Relaxed structures: amorphous SiO2/HfO2 with an oxide layer of 50% Ac and 50% Ce

Each slab has the added oxide between SiO2 below and HfO2 above. Learned potentials melted, quenched and relaxed it. DFT then relaxed only its middle, for up to 12 steps.

A slab (Ac4Ce4Hf24O110Si24), relaxed in r2SCAN:
166
Lattice="10.5 0 0 0 10.5 0 0 0 30" pbc="T T F"
O 2.17 0.05 5.415
O 4.675 0.869 5.44
O 9.89 1.242 5.374
O 7.197 1.579 5.617
O 4.207 8.718 5.776
O 5.341 3.475 5.895
Si 3.661 10.243 6.045
Si 0.76 0.581 6.067
Si 5.706 1.906 6.16
O 4.379 6.017 6.154
O 2.787 3.875 6.256
Si 8.631 1.666 6.367
Si 4.265 4.461 6.609
Si 4.683 7.5 6.767
O 0.191 9.733 6.774
O 0.354 4.46 6.925
O 1.183 1.843 6.993
O 8.65 3.185 6.956
O 6.298 7.531 7.028
Si 1.56 3.396 7.204
O 8.454 5.859 7.331
O 8.646 0.603 7.61
Si 9.352 4.511 7.56
O 3.704 10.429 7.67
O 5.608 1.663 7.777
Si 7.62 7.162 7.915
O 8.622 8.437 7.912
Si 9.533 9.768 7.917
O 3.813 7.754 8.123
O 4.452 4.374 8.233
Si 4.726 0.668 8.7
O 2.054 3.38 8.749
O 9.582 4.357 9.156
Si 3.581 3.463 9.348
O 10.307 9.836 9.297
O 7.228 6.804 9.466
O 3.963 1.844 9.579
O 5.63 10.205 9.576
Si 3.547 7.407 9.672
O 2.092 6.771 9.863
O 4.747 6.469 10.295
O 3.682 8.778 10.536
Si 9.774 4.321 10.748
Si 6.251 6.918 10.743
Si 0.289 9.875 10.829
O 3.456 3.961 10.868
Si 5.075 9.504 10.927
O 1.63 0.27 10.991
O 10.311 2.828 11.242
O 0.202 5.575 11.203
Si 1.235 6.845 11.277
O 0.506 8.32 11.303
O 6.196 8.426 11.329
O 8.312 4.415 11.417
O 9.566 0.174 11.592
Ce 2.184 2.161 11.938
O 4.772 0.097 12.018
O 6.548 6.045 12.075
Si 9.746 1.615 12.338
O 2.299 6.743 12.485
Si 7.645 5.007 12.757
O 8.441 2.134 13.074
O 0.619 1.454 13.192
O 4.081 2.279 13.167
Ac 4.084 5.088 13.211
O 1.85 3.95 13.362
Si 4.614 0.778 13.477
O 6.64 4.069 13.63
O 8.775 5.666 13.662
O 10.3 7.84 14.049
O 6.03 0.714 14.259
Ac 2.06 8.377 14.442
O 3.527 10.461 14.352
Hf 7.183 2.348 14.656
Si 9.723 6.519 14.711
Si 1.354 4.139 14.902
O 4.007 6.853 14.997
O 0.578 5.57 15.083
O 0.374 2.952 15.383
O 8.679 1.02 15.513
O 2.772 4.113 15.748
O 5.495 2.534 16.038
O 8.387 3.412 16.022
O 8.88 6.826 16.036
Si 9.584 2.289 16.119
O 0.587 9.004 16.549
Ac 4.689 0.136 16.6
O 5.424 5.336 16.792
O 3.216 8.707 16.781
Hf 4.585 7.228 16.909
Hf 4.35 3.778 17.045
O 6.023 8.688 16.978
Ce 9.257 9.584 16.984
O 10.21 1.565 17.397
Ac 7.777 5.472 17.701
O 2.903 0.249 18.547
O 3.179 6.619 18.486
O 8.486 7.874 18.506
O 2.878 3.696 18.599
Ce 1.788 8.678 18.58
O 8.003 0.078 18.71
O 5.337 3.096 18.739
O 8.074 3.266 18.838
Ce 1.369 1.814 18.924
O 0.246 3.79 18.929
O 0.454 6.889 18.886
O 5.732 7.061 18.89
O 0.13 10.17 18.868
O 5.53 0.075 18.997
Hf 6.755 8.808 19.21
Hf 1.6 5.278 19.32
Hf 6.897 1.771 19.383
O 8.442 5.48 20.142
O 3.138 8.719 20.289
Hf 4.079 0.068 20.435
Hf 4.219 3.537 20.45
Hf 9.326 3.646 20.416
Hf 4.373 6.876 20.415
Hf 9.504 7.185 20.398
Hf 9.406 10.452 20.501
O 3.007 1.823 20.573
O 3.003 5.263 20.719
O 8.18 8.822 20.749
O 0.246 1.734 20.78
O 8.248 1.715 20.823
O 5.535 1.802 20.936
O 5.488 5.189 20.898
O 0.328 5.298 20.948
O 5.539 8.74 20.895
O 0.285 8.778 20.931
O 4.377 0.02 22.559
O 9.628 0.017 22.552
O 4.386 3.513 22.558
O 9.637 3.506 22.554
O 4.379 7.022 22.562
O 9.631 7.016 22.555
O 1.665 3.514 22.746
O 6.914 3.515 22.746
O 1.655 0.017 22.753
O 6.905 0.016 22.754
O 1.657 7.016 22.753
O 6.906 7.017 22.756
Hf 0.543 1.766 23.038
Hf 5.793 1.767 23.041
Hf 0.548 5.262 23.037
Hf 5.797 5.264 23.042
Hf 0.542 8.767 23.039
Hf 5.791 8.768 23.047
Hf 3.126 0.018 24.143
Hf 8.378 0.015 24.139
Hf 3.13 3.514 24.14
Hf 8.382 3.511 24.137
Hf 3.128 7.016 24.144
Hf 8.381 7.014 24.139
O 4.421 1.767 24.515
O 9.671 1.761 24.512
O 4.425 5.265 24.511
O 9.676 5.261 24.505
O 4.42 8.772 24.519
O 9.672 8.766 24.509
O 1.979 1.77 24.568
O 7.231 1.768 24.567
O 1.985 5.264 24.566
O 7.237 5.263 24.567
O 1.979 8.767 24.566
O 7.232 8.766 24.569

A slab (Ac4Ce4Hf24O110Si24), relaxed in r2SCAN:
166
Lattice="10.5 0 0 0 10.5 0 0 0 30" pbc="T T F"
O 2.688 8.373 5.382
O 5.634 8.903 5.421
O 8.114 7.74 5.479
O 8.917 5.226 5.714
O 0.233 7.231 5.703
O 9.83 2.774 5.926
O 7.098 3.295 6.13
O 2.514 5.866 6.052
Si 9.237 6.753 6.142
Si 4.132 8.754 6.084
O 1.936 1.716 6.202
Si 1.753 7.309 6.229
Si 7.04 8.724 6.226
O 4.581 2.198 6.391
Si 8.638 3.799 6.427
O 4.945 4.82 6.372
O 7.721 10.191 6.445
O 3.812 10.216 6.691
O 10.269 0.332 6.798
Si 0.407 1.832 6.753
Si 5.612 3.394 6.795
Si 3.354 1.25 6.903
Si 3.883 5.871 6.947
O 4.424 7.41 6.972
Si 8.854 0.055 7.557
O 6.888 8.104 7.747
O 9.16 6.843 7.765
O 1.863 7.658 7.849
O 8.757 3.938 8.054
O 0.353 2.418 8.292
O 8.46 1.379 8.407
O 5.71 3.415 8.4
O 3.043 1.366 8.471
O 3.432 5.638 8.502
Si 8.254 7.881 8.619
O 9.001 9.326 8.602
Si 9.342 2.672 8.885
Si 2.546 6.866 9.127
O 5.975 0.804 9.67
Si 5.742 2.369 9.659
O 3.611 7.848 9.845
Si 3.144 1.404 10.077
O 8.028 7.515 10.128
O 1.41 6.43 10.197
O 4.285 2.514 10.434
O 9.288 3.007 10.442
O 3.588 10.396 10.558
O 7.56 5.073 10.825
O 6.729 2.764 10.941
Si 3.914 8.889 11.006
O 1.92 1.803 11.064
Si 8.058 3.62 11.328
Si 8.126 6.478 11.334
O 5.435 8.829 11.563
O 9.659 6.097 11.702
Si 0.693 6.622 11.652
O 0.523 8.214 11.996
Ce 5.721 0.876 12.198
O 3.033 8.517 12.315
O 7.301 7.142 12.53
Si 2.122 1.491 12.694
O 1.427 5.803 12.811
O 1.303 0.069 12.882
O 8.471 3.516 12.855
Si 6.297 8.341 12.935
Si 1.595 8.998 12.911
O 3.709 1.257 12.977
O 5.441 4.705 13.129
O 7.075 9.722 13.238
O 1.539 2.562 13.738
O 6.444 1.751 13.828
Ac 3.598 5.893 14.066
O 5.282 7.89 14.088
Ac 10.377 4.413 14.316
O 1.626 8.476 14.442
Ce 6.692 3.95 14.461
O 8.23 5.603 14.762
Ac 8.198 0.127 15.367
O 2.98 10.45 15.596
O 4.819 4.176 15.748
Si 1.701 9.504 15.743
O 8.302 2.619 15.826
O 1.861 4.661 15.798
Ac 3.059 2.432 16.073
O 0.228 10.076 16.087
O 4.031 6.658 16.245
O 8.596 8.374 16.177
Ce 4.773 8.717 16.342
O 6.098 10.186 16.285
Hf 8.372 6.42 16.576
O 0 6.796 16.698
O 9.615 4.562 16.907
O 2.008 8.557 17.034
O 7.077 4.611 17.059
Si 8.361 3.551 17.16
O 6.392 7.123 17.279
Hf 5.039 5.351 17.476
Hf 10.181 8.638 17.629
O 1.394 2.481 17.768
Ce 1.302 5.297 17.828
O 3.561 3.978 18.177
O 8.672 9.896 18.307
O 8.433 2.844 18.568
O 8.697 7.154 18.604
O 4.968 9.028 18.605
O 3.374 6.788 18.712
O 3.162 0.113 18.878
Hf 7.006 8.47 18.909
Hf 2.447 8.65 19.042
O 0.68 9.916 19.121
O 0.745 7.419 19.229
Hf 1.56 1.313 19.299
O 5.421 5.057 19.527
O 0.088 4.849 19.631
O 5.265 1.897 19.824
O 6.79 10.183 20.008
Hf 4.841 0.051 20.185
Hf 8.927 0.1 20.228
Hf 4.189 3.523 20.16
O 10.38 1.67 20.262
Hf 9.215 3.379 20.337
O 6.287 7.425 20.32
Hf 4.473 6.711 20.426
Hf 9.627 6.709 20.351
O 2.786 2.002 20.746
O 3.384 8.63 20.821
O 8.744 8.611 20.767
O 8.049 1.782 20.941
O 3.173 5.168 20.917
O 8.376 5.192 20.861
O 9.576 3.447 22.49
O 4.325 3.454 22.487
O 4.332 6.947 22.487
O 9.58 6.949 22.487
O 4.33 10.445 22.49
O 9.579 10.446 22.489
O 1.8 3.447 22.685
O 7.05 3.448 22.684
O 1.806 6.95 22.679
O 7.055 6.949 22.686
O 1.804 10.448 22.685
O 7.054 10.447 22.681
Hf 2.916 1.698 22.974
Hf 8.168 1.698 22.973
Hf 2.919 5.199 22.971
Hf 8.167 5.198 22.973
Hf 2.923 8.699 22.973
Hf 8.172 8.698 22.974
Hf 0.331 3.447 24.073
Hf 5.58 3.448 24.071
Hf 0.337 6.948 24.069
Hf 5.584 6.948 24.073
Hf 0.334 10.446 24.073
Hf 5.587 10.446 24.071
O 4.29 1.704 24.442
O 9.539 1.699 24.446
O 4.287 5.201 24.448
O 9.54 5.201 24.444
O 4.296 8.697 24.447
O 9.546 8.699 24.447
O 1.48 1.697 24.5
O 6.73 1.696 24.496
O 1.481 5.198 24.494
O 6.729 5.197 24.497
O 1.487 8.696 24.496
O 6.737 8.699 24.499

A slab (Ac4Ce4Hf24O110Si24), relaxed in r2SCAN:
166
Lattice="10.5 0 0 0 10.5 0 0 0 30" pbc="T T F"
O 8.064 9.692 5.321
O 6.904 7.275 5.562
O 8.141 2.042 5.762
O 1.685 6.778 5.832
O 9.667 7.594 5.837
O 1.143 9.414 5.826
O 4.306 6.373 5.958
Si 8.178 8.204 6.026
O 1.596 1.596 6.14
O 2.412 4.269 6.2
Si 8.206 0.493 6.316
Si 0.683 7.931 6.36
O 10.346 3.455 6.515
Si 2.838 5.842 6.486
Si 5.647 7.048 6.614
Si 0.858 0.258 6.708
O 9.749 0.4 6.83
Si 1.409 3.101 6.773
Si 8.802 3.103 6.839
O 8.108 4.556 7.014
O 5.395 8.51 7.344
O 6.993 0.261 7.411
O 7.948 8.412 7.647
O 6.148 6.028 7.763
O 0.767 7.976 7.99
O 2.857 6.079 8.08
Si 6.639 9.309 8.079
O 8.52 2.298 8.235
O 1.36 10.481 8.231
Si 7.375 5.182 8.331
O 1.627 2.932 8.36
O 5.6 1.91 9.108
Si 0.899 9.18 9.081
Si 7.177 2.395 9.258
O 6.852 3.969 9.265
O 8.322 6.107 9.307
O 4.178 3.967 9.386
Si 3.194 5.225 9.45
O 6.257 9.485 9.594
Si 1.574 3.017 9.978
O 2.199 8.735 9.973
O 10.17 9.536 9.991
O 1.862 4.623 10.242
Si 4.495 2.481 10.254
O 3.804 6.436 10.376
O 2.838 2.149 10.523
O 7.634 1.872 10.698
O 0.264 2.45 10.773
Si 8.764 6.622 10.773
O 10.397 6.611 10.911
Si 3.17 7.85 10.889
Si 5.511 9.896 10.947
O 4.658 0.745 11.027
O 8.367 8.187 11.123
O 4.444 8.708 11.386
Si 9.528 9.283 11.446
O 4.946 3.092 11.752
O 9.358 0.275 12.03
O 8.091 5.746 11.95
O 2.273 7.311 12.134
O 6.638 9.935 12.092
Si 10.182 1.746 12.15
Si 0.657 7.044 12.306
O 0.014 8.571 12.57
Ce 6.951 2.242 12.715
O 9.114 2.576 13.02
O 0.933 1.309 13.1
Ac 3.381 1.23 13.231
Ac 4.131 5.293 13.389
Si 7.367 5.787 13.412
O 0.482 5.996 13.445
O 6.129 6.886 13.444
O 6.598 4.367 13.604
O 5.689 1.044 13.931
Ce 6.049 9.186 14.014
O 3.702 9.312 14.244
O 3.302 3.348 14.579
O 8.319 6.188 14.666
O 3.023 6.725 14.914
O 7.976 10.078 14.851
Ac 10.389 0.011 14.97
Si 2.917 8.301 15.305
O 1.304 8.618 15.414
Ac 0.305 6.104 15.746
O 1.059 3.876 15.895
Si 2.45 3.126 15.971
O 6.298 8.391 16.004
O 2.558 1.5 16.303
Ce 7.088 6.428 16.607
O 5.443 5.18 16.657
O 3.635 8.519 16.735
O 9.35 0.947 16.958
O 5.598 0.998 17.023
Ce 7.33 10.22 16.968
O 3.267 3.592 17.346
O 8.84 5.225 17.314
O 8.751 8.233 17.337
Hf 3.975 1.553 17.931
Hf 4.357 4.96 18.409
O 3.03 6.533 18.478
Hf 4.177 8.335 18.577
O 6.008 9.401 18.625
O 0.455 3.106 18.739
O 5.681 6.656 18.682
O 3.429 10.227 18.721
Hf 9.863 1.33 18.82
O 0.169 6.562 18.823
O 0.565 10.034 18.757
O 5.255 3.099 18.863
Hf 9.579 4.634 19.036
Hf 9.7 8.457 19.096
O 8.418 2.708 19.297
O 8.487 10.371 19.306
O 2.894 1.673 19.895
O 2.87 4.714 20.105
O 7.968 5.034 20.1
Hf 1.758 6.553 20.173
O 2.86 8.322 20.231
Hf 1.958 10.193 20.207
Hf 6.673 3.135 20.259
O 8.107 8.038 20.253
Hf 1.695 3.148 20.376
Hf 6.712 6.572 20.417
Hf 6.837 9.854 20.352
O 6.059 1.239 20.743
O 0.432 1.286 20.76
O 0.336 4.834 20.786
O 5.564 4.844 20.807
O 0.418 8.299 20.792
O 5.566 8.286 20.872
O 1.591 3.054 22.446
O 1.595 6.55 22.445
O 1.591 10.047 22.445
O 6.846 3.051 22.454
O 6.846 6.544 22.45
O 6.84 10.053 22.452
O 4.316 3.05 22.639
O 9.567 3.054 22.65
O 4.319 6.55 22.647
O 9.567 6.554 22.642
O 4.314 10.053 22.648
O 9.56 10.05 22.637
Hf 0.176 1.3 22.926
Hf 5.431 1.302 22.937
Hf 0.181 4.804 22.931
Hf 5.433 4.799 22.933
Hf 0.18 8.304 22.927
Hf 5.429 8.301 22.934
Hf 2.843 3.05 24.03
Hf 8.094 3.051 24.04
Hf 2.843 6.549 24.033
Hf 8.096 6.55 24.035
Hf 2.84 10.05 24.032
Hf 8.094 10.049 24.034
O 1.544 1.3 24.398
O 6.797 1.304 24.413
O 1.545 4.805 24.408
O 6.797 4.8 24.412
O 1.547 8.302 24.402
O 6.8 8.3 24.404
O 3.985 1.305 24.458
O 9.239 1.296 24.454
O 3.987 4.796 24.453
O 9.241 4.805 24.459
O 3.988 8.3 24.458
O 9.242 8.303 24.455

A slab (Ac4Ce4Hf24O110Si24), relaxed in r2SCAN:
166
Lattice="10.5 0 0 0 10.5 0 0 0 30" pbc="T T F"
O 3.106 8.949 5.303
O 0.48 10.253 5.333
O 5.95 8.423 5.455
O 4.925 0.256 5.784
O 8.492 9.428 5.891
O 8.967 1.576 6.033
Si 4.584 9.181 5.981
Si 1.683 9.349 6.027
O 7.892 6.78 6.13
Si 9.61 0.079 6.211
Si 7.364 8.308 6.299
O 0.907 7.991 6.42
O 6.48 2.259 6.547
O 8.209 4.13 6.723
O 10.202 5.732 6.842
Si 5.309 1.259 6.988
Si 8.014 2.541 6.955
Si 8.597 5.654 7.074
O 2.145 10.183 7.338
O 3.987 2.076 7.357
Si 0.682 6.831 7.498
O 4.511 8.769 7.575
O 10.131 0.107 7.768
O 2.105 6.207 7.87
O 7.072 8.589 7.882
Si 1.116 0.447 8.332
O 5.833 0.377 8.251
O 1.533 2.036 8.317
O 8.243 2.182 8.527
Si 5.747 9.278 8.521
Si 3.064 2.583 8.555
O 3.358 4.165 8.622
O 8.265 6.064 8.623
O 0.012 7.313 8.903
Si 2.675 5.5 9.19
Si 8.976 7.125 9.707
O 1.186 10.102 9.724
O 3.625 2.001 9.96
O 5.433 8.805 10.022
O 1.3 5.11 10.069
Si 8.414 2.284 10.152
O 9.223 8.753 10.176
O 3.481 6.371 10.269
O 9.929 1.679 10.533
O 7.47 7.162 10.547
Si 0.206 9.156 10.64
O 7.272 1.302 10.842
O 8.265 3.718 10.803
O 9.62 6.222 11.028
Si 0.733 6.184 11.14
O 1.107 7.841 11.133
Si 6.398 8.16 11.176
Si 3.518 1.62 11.495
O 4.775 0.619 11.781
Si 0.285 1.165 11.817
O 1.943 1.317 11.79
O 6.936 9.469 11.93
Si 6.447 0.508 11.959
O 0.047 10.077 11.985
O 5.656 7.19 12.223
Ac 7.535 5.317 12.315
Ac 3.32 7.655 12.358
O 3.659 2.809 12.629
O 1.296 5.779 12.612
O 6.079 3.622 12.775
O 10.37 2.057 13.111
O 6.798 0.939 13.491
Si 4.877 3.237 13.673
Ac 1.606 3.751 13.852
O 4.964 9.741 14.242
O 4.122 4.313 14.624
O 1.978 9.046 14.654
O 9.631 10.071 14.689
O 5.027 2.022 14.781
O 3.602 7.024 14.758
Si 5.806 0.508 14.88
Ce 8.911 1.499 14.89
O 6.691 5.764 15.111
O 7.706 3.324 15.173
O 0.028 3.33 15.613
Hf 3.746 8.976 15.672
O 7.159 0.438 15.837
Hf 4.732 5.921 15.934
Si 7.409 4.628 16.052
Ce 0.433 9.32 16.112
O 2.289 2.241 16.19
O 4.834 0.292 16.425
O 10.43 1.047 16.732
O 5.094 7.755 16.688
Si 0.759 2.463 16.8
O 8.718 4.989 16.933
Ce 4.23 2.5 16.997
O 6.102 4.445 17.113
O 2.46 9.603 17.128
O 3.415 4.746 17.2
O 9.155 9.107 17.579
Ac 6.581 9.468 17.855
O 0.836 3.252 18.241
O 3.826 1.229 18.747
Ce 9.579 4.79 18.905
O 7.746 6.357 18.93
O 8.089 0.658 19.047
O 1.054 5.937 18.994
O 0.954 8.679 18.973
O 0.938 0.726 19.133
O 4.447 6.257 19.098
O 4.421 9.062 19.084
Hf 2.825 4.933 19.212
Hf 6.169 5.056 19.181
Hf 2.636 9.916 19.18
Hf 9.814 10.006 19.244
O 4.704 3.619 19.335
O 7.508 3.614 19.487
Hf 8.003 1.956 20.527
Hf 4.248 2.055 20.548
O 9.768 3.233 20.471
O 2.498 3.353 20.488
Hf 0.955 7.349 20.524
O 6.411 8.533 20.474
Hf 0.91 2.109 20.552
Hf 4.491 7.672 20.556
O 9.539 8.553 20.605
Hf 7.939 7.337 20.678
O 2.644 8.569 20.803
O 2.697 0.781 21.043
O 6.1 1.279 20.962
O 9.696 6.024 20.977
O 2.688 6.056 20.996
O 9.7 0.768 21.076
O 6.212 5.934 21.063
O 0.919 1.967 22.69
O 4.42 1.966 22.694
O 7.92 1.967 22.693
O 0.921 7.218 22.699
O 4.42 7.214 22.696
O 7.924 7.218 22.696
O 0.924 4.691 22.888
O 4.422 4.688 22.89
O 7.923 4.691 22.893
O 0.923 9.939 22.891
O 4.424 9.938 22.888
O 7.922 9.939 22.89
Hf 2.674 0.552 23.173
Hf 6.174 0.554 23.177
Hf 9.672 0.554 23.174
Hf 2.674 5.805 23.179
Hf 6.173 5.803 23.178
Hf 9.673 5.806 23.181
Hf 0.923 3.216 24.276
Hf 4.422 3.216 24.279
Hf 7.923 3.216 24.279
Hf 0.922 8.468 24.284
Hf 4.422 8.467 24.28
Hf 7.922 8.467 24.281
O 2.672 1.92 24.644
O 9.672 1.921 24.646
O 6.173 7.171 24.649
O 6.173 1.92 24.651
O 2.672 4.362 24.704
O 6.171 4.361 24.705
O 9.675 4.361 24.703
O 2.674 7.171 24.652
O 9.671 7.172 24.655
O 2.674 9.613 24.704
O 6.171 9.612 24.704
O 9.672 9.615 24.703

A slab (Ac4Ce4Hf24O110Si24), relaxed in r2SCAN:
166
Lattice="10.5 0 0 0 10.5 0 0 0 30" pbc="T T F"
O 5.563 3.87 5.33
O 8.309 4.967 5.344
O 2.836 3.386 5.564
O 0.028 6.51 5.603
O 0.514 9.245 5.719
O 0.252 3.848 5.827
O 1.137 1.319 6.021
Si 7.028 4.199 6.031
Si 9.777 5.136 6.066
O 6.629 0.207 6.224
O 9.182 0.542 6.243
O 7.637 2.713 6.24
Si 4.324 3.213 6.206
O 4.456 1.588 6.334
Si 1.472 2.885 6.3
Si 0.607 7.782 6.433
O 4.326 9.26 6.383
Si 0.201 0.11 6.554
Si 7.81 1.194 6.739
Si 5.103 0.162 6.776
O 2.194 7.564 6.752
O 6.644 5.121 7.327
Si 3.623 8.075 7.322
O 4.559 6.758 7.536
O 4.365 4.037 7.628
O 9.522 5.233 7.653
O 10.154 7.907 7.757
O 1.792 2.909 7.892
Si 5.218 5.362 8.095
O 0.399 10.289 8.176
O 7.838 1.337 8.341
O 5.194 0.178 8.384
O 3.38 8.829 8.748
Si 10.381 8.952 8.989
Si 9.489 4.721 9.19
Si 1.757 3.355 9.425
O 8.267 3.705 9.482
Si 4.44 9.801 9.528
O 5.563 5.509 9.639
Si 7.811 2.16 9.727
O 0.265 3.883 9.676
O 9.017 9.368 9.752
O 2.758 4.571 9.852
O 9.515 6.054 10.132
O 0.695 8.213 10.175
O 2.057 2.073 10.319
O 6.361 2.235 10.42
O 5.489 8.898 10.351
O 3.614 0.098 10.648
O 8.701 1.289 10.761
Si 0.039 6.905 11.039
Si 8.835 10.211 11.138
Si 5.575 5.722 11.237
Si 3.041 1.448 11.435
Si 2.671 5.195 11.366
O 1.499 6.316 11.395
O 4.033 6.046 11.666
O 6.534 6.963 11.676
Si 6.239 8.569 11.749
O 4.261 2.426 11.814
Si 5.853 2.747 11.885
O 7.521 9.548 11.859
O 6.068 4.374 11.953
O 10.04 10.165 12.194
O 2.271 4.112 12.438
O 9.936 7.384 12.431
Ac 1.831 9.081 12.56
O 2.284 0.849 12.686
O 5.298 8.802 13.045
O 6.46 2.12 13.217
O 10.113 2.244 14.253
Ce 9.5 0.426 14.358
Ac 1.386 4.005 14.527
O 3.255 8.584 14.546
Si 4.868 8.754 14.635
Ce 9.562 7.324 14.702
O 0.609 9.182 14.694
O 1.136 6.545 14.936
O 8.388 9.096 14.997
O 9.477 5.046 15.056
O 2.688 1.85 15.29
Ac 5.272 2.215 15.302
O 3.738 4.52 15.367
O 5.393 10.073 15.407
O 5.425 7.449 15.494
Hf 1.951 7.971 16.082
O 7.869 1.142 16.341
O 6.26 4.359 16.292
Hf 4.668 5.745 16.463
O 8.116 6.824 16.492
O 10.498 0.778 16.611
Ce 8.262 4.753 16.67
Ce 2.262 0.928 16.953
O 3.069 6.727 17.13
Ac 6.976 8.991 17.12
O 3.152 9.411 17.149
Si 9.137 1.277 17.311
O 0.361 8.258 17.337
O 3.969 2.354 17.613
O 9.338 2.793 17.868
O 8.94 0.229 18.609
O 4.758 5.014 18.557
O 1.575 2.321 18.828
O 9.155 5.196 18.802
O 5.387 7.71 18.845
O 5.199 10.413 18.791
O 1.685 4.841 18.936
Hf 3.366 3.554 19.032
Hf 3.766 9.033 19.036
Hf 10.302 8.985 19.054
O 1.704 10.082 19.053
Hf 0.002 3.713 19.298
O 8.498 8.059 19.295
O 6.969 2.187 20.118
Hf 5.101 6.208 20.147
O 0.294 7.459 20.25
Hf 8.823 6.402 20.332
O 3.293 7.435 20.262
Hf 5.366 1.004 20.424
Hf 1.68 0.987 20.452
Hf 8.534 1.052 20.508
O 3.615 2.178 20.452
Hf 1.792 6.17 20.489
O 10.268 2.235 20.603
O 6.967 5.645 20.709
O 3.513 4.916 20.881
O 3.513 10.172 20.867
O 10.414 10.213 20.885
O 10.48 4.983 20.96
O 7.005 10.254 20.969
O 1.724 0.911 22.547
O 5.229 0.908 22.547
O 8.727 0.912 22.548
O 1.733 6.161 22.561
O 5.232 6.16 22.561
O 8.735 6.166 22.567
O 5.231 3.634 22.749
O 1.733 8.881 22.744
O 5.231 8.879 22.745
O 1.728 3.634 22.752
O 8.731 3.638 22.756
O 8.732 8.884 22.753
Hf 3.481 4.749 23.041
Hf 6.98 4.752 23.046
Hf 10.481 4.752 23.048
Hf 3.482 9.998 23.027
Hf 6.98 9.997 23.031
Hf 10.483 10 23.029
Hf 1.728 2.159 24.135
Hf 5.229 2.159 24.134
Hf 8.728 2.159 24.137
Hf 1.734 7.415 24.142
Hf 5.232 7.413 24.143
Hf 8.734 7.416 24.149
O 3.479 0.866 24.499
O 6.978 0.865 24.503
O 10.476 0.865 24.504
O 3.484 6.118 24.516
O 6.982 6.118 24.521
O 10.489 6.119 24.524
O 3.479 3.307 24.564
O 6.978 3.307 24.568
O 10.479 3.306 24.57
O 3.482 8.563 24.563
O 6.98 8.561 24.564
O 10.486 8.562 24.563
